Relaxed structures: P-3m1 MgCl2(0001) on Immm Na2PtO2(001)

5 cells of MgCl2(0001) on 4 of Na2PtO2(001), with [1-100] along [100]; the film is strained by +0.4% and +0.2% in the plane and −0.2% along its normal. The learned potential PET-MAD placed the film on the substrate, for up to three pairs of terminations. DFT then relaxed up to 6 Å on each side of the interface, with the rest of the substrate held and the rest of the film rigid, and the same atoms of each slab alone.

The interface (40 Cl, 20 Mg, 32 Na, 32 O and 16 Pt atoms), relaxed in r2SCAN+rVV10:
140
Lattice="-6.2719 0 0 -3.1359 -9.0776 0 0 0 53.76" pbc="T T F"
Na -6.273 -9.068 6.95
Na -3.137 -9.068 6.95
Na -6.273 -4.529 6.95
Na -3.137 -4.529 6.95
O -6.267 -6.799 7.12
O -3.131 -6.799 7.12
O -6.267 -2.26 7.12
O -3.131 -2.26 7.12
Pt -7.836 -6.809 8.421
Pt -4.7 -6.809 8.421
Pt -4.7 -2.27 8.421
Pt -1.564 -2.27 8.421
O -6.267 -6.806 9.753
O -3.131 -6.806 9.753
O -6.267 -2.268 9.753
O -3.131 -2.268 9.753
Na -6.275 -9.077 10.138
Na -3.139 -9.077 10.138
Na -6.275 -4.538 10.138
Na -3.139 -4.538 10.138
Na -7.834 -6.809 11.486
Na -4.698 -6.809 11.486
Na -4.698 -2.27 11.486
Na -1.562 -2.27 11.486
O -4.704 -4.539 11.84
O -1.568 -4.539 11.84
O -4.704 0 11.84
O -1.568 0 11.84
Pt -6.272 -4.539 13.165
Pt -3.136 -4.539 13.165
Pt -3.136 0 13.165
Pt 0 0 13.165
O -4.704 -4.539 14.49
O -1.568 -4.539 14.49
O -4.704 0 14.49
O -1.568 0 14.49
Na -7.84 -6.808 14.811
Na -4.704 -6.808 14.811
Na -4.704 -2.269 14.811
Na -1.568 -2.269 14.811
Na -6.272 -4.539 16.195
Na -3.136 -4.539 16.195
Na -3.136 0 16.195
Na 0 0 16.195
O -6.272 -6.808 16.516
O -3.136 -6.808 16.516
O -6.272 -2.269 16.516
O -3.136 -2.269 16.516
Pt -7.84 -6.808 17.841
Pt -4.704 -6.808 17.841
Pt -4.704 -2.269 17.841
Pt -1.568 -2.269 17.841
O -6.272 -6.808 19.157
O -3.136 -6.807 19.157
O -6.272 -2.268 19.157
O -3.136 -2.268 19.157
Na -6.275 -9.076 19.519
Na -3.139 -9.076 19.517
Na -6.274 -4.538 19.517
Na -3.138 -4.537 19.518
Na -7.841 -6.807 20.868
Na -4.705 -6.806 20.868
Na -4.706 -2.268 20.867
Na -1.569 -2.268 20.866
O -4.706 -9.075 21.238
O -4.709 -4.536 21.237
O -1.569 -4.538 21.237
O -4.71 0.001 21.238
Pt -6.277 -9.068 22.57
Pt -3.141 -9.074 22.574
Pt -6.275 -4.529 22.573
Pt -3.139 -4.536 22.569
O -7.84 -9.068 23.877
O -4.713 -9.064 23.876
O -4.703 -4.527 23.877
O -1.575 -4.531 23.875
Na -7.856 -6.801 24.038
Na -4.72 -6.795 24.037
Na -4.713 -2.259 24.032
Na -1.59 -2.259 24.027
Cl -6.293 -7.646 26.62
Cl -3.158 -5.904 26.621
Cl -3.152 -2.237 26.615
Cl -6.307 -4.023 26.656
Cl -6.308 -0.446 26.658
Mg -4.199 -7.699 28.019
Mg -7.337 -5.85 28.015
Mg -4.221 -4.062 27.973
Mg -4.222 -0.411 27.973
Mg -1.048 -2.235 28.061
Cl -8.376 -7.681 29.37
Cl -5.242 -5.868 29.37
Cl -2.141 -4.055 29.367
Cl -5.218 -2.236 29.383
Cl -2.143 -0.417 29.368
Cl -6.299 -7.683 32.465
Cl -3.163 -5.868 32.465
Cl -6.299 -4.052 32.465
Cl -3.163 -2.237 32.465
Cl -6.299 -0.421 32.465
Mg -4.209 -7.683 33.828
Mg -7.345 -5.868 33.828
Mg -4.209 -4.052 33.828
Mg -1.073 -2.237 33.828
Mg -4.209 -0.421 33.828
Cl -8.39 -7.683 35.19
Cl -5.254 -5.868 35.19
Cl -2.118 -4.052 35.19
Cl -5.254 -2.237 35.19
Cl -2.118 -0.421 35.19
Cl -6.299 -7.683 38.295
Cl -3.163 -5.868 38.295
Cl -6.299 -4.052 38.295
Cl -3.163 -2.237 38.295
Cl -6.299 -0.421 38.295
Mg -4.209 -7.683 39.658
Mg -7.345 -5.868 39.658
Mg -4.209 -4.052 39.658
Mg -1.073 -2.237 39.658
Mg -4.209 -0.421 39.658
Cl -8.39 -7.683 41.02
Cl -5.254 -5.868 41.02
Cl -2.118 -4.052 41.02
Cl -5.254 -2.237 41.02
Cl -2.118 -0.421 41.02
Cl -6.302 -7.685 44.11
Cl -3.166 -5.869 44.11
Cl -6.302 -4.054 44.11
Cl -3.166 -2.238 44.11
Cl -6.302 -0.423 44.11
Mg -4.212 -7.685 45.471
Mg -7.348 -5.87 45.471
Mg -4.212 -4.054 45.471
Mg -1.076 -2.239 45.471
Mg -4.212 -0.423 45.471
Cl -8.39 -7.685 46.843
Cl -5.255 -5.869 46.843
Cl -2.119 -4.054 46.843
Cl -5.255 -2.238 46.843
Cl -2.119 -0.423 46.843

The strained slab of P-3m1 MgCl2(0001) alone (40 Cl and 20 Mg atoms), relaxed in r2SCAN+rVV10:
60
Lattice="-6.2719 0 0 -3.1359 -9.0776 0 0 0 33.6" pbc="T T F"
Cl -6.317 -7.681 6.704
Cl -3.181 -5.867 6.703
Cl -6.318 -4.05 6.704
Cl -3.181 -2.235 6.705
Cl -6.318 -0.419 6.704
Mg -4.227 -7.679 8.077
Mg -7.363 -5.863 8.077
Mg -4.227 -4.049 8.075
Mg -1.091 -2.232 8.078
Mg -4.227 -0.417 8.075
Cl -8.407 -7.681 9.437
Cl -5.271 -5.866 9.437
Cl -2.135 -4.05 9.437
Cl -5.27 -2.235 9.436
Cl -2.135 -0.419 9.438
Cl -6.312 -7.686 12.518
Cl -3.176 -5.87 12.518
Cl -6.312 -4.054 12.518
Cl -3.176 -2.239 12.518
Cl -6.312 -0.423 12.518
Mg -4.221 -7.686 13.881
Mg -7.357 -5.87 13.881
Mg -4.221 -4.054 13.881
Mg -1.085 -2.239 13.881
Mg -4.221 -0.423 13.881
Cl -8.402 -7.686 15.244
Cl -5.266 -5.87 15.244
Cl -2.131 -4.054 15.244
Cl -5.266 -2.239 15.244
Cl -2.131 -0.423 15.244
Cl -6.312 -7.686 18.348
Cl -3.176 -5.87 18.348
Cl -6.312 -4.054 18.348
Cl -3.176 -2.239 18.348
Cl -6.312 -0.423 18.348
Mg -4.221 -7.686 19.711
Mg -7.357 -5.87 19.711
Mg -4.221 -4.054 19.711
Mg -1.085 -2.239 19.711
Mg -4.221 -0.423 19.711
Cl -8.402 -7.686 21.073
Cl -5.266 -5.87 21.073
Cl -2.131 -4.054 21.073
Cl -5.266 -2.239 21.073
Cl -2.131 -0.423 21.073
Cl -6.314 -7.687 24.163
Cl -3.178 -5.871 24.163
Cl -6.314 -4.056 24.163
Cl -3.178 -2.24 24.163
Cl -6.314 -0.425 24.163
Mg -4.224 -7.687 25.524
Mg -7.36 -5.872 25.524
Mg -4.224 -4.056 25.524
Mg -1.089 -2.241 25.524
Mg -4.224 -0.425 25.524
Cl -8.403 -7.687 26.897
Cl -5.267 -5.872 26.897
Cl -2.131 -4.056 26.897
Cl -5.267 -2.24 26.897
Cl -2.131 -0.425 26.897
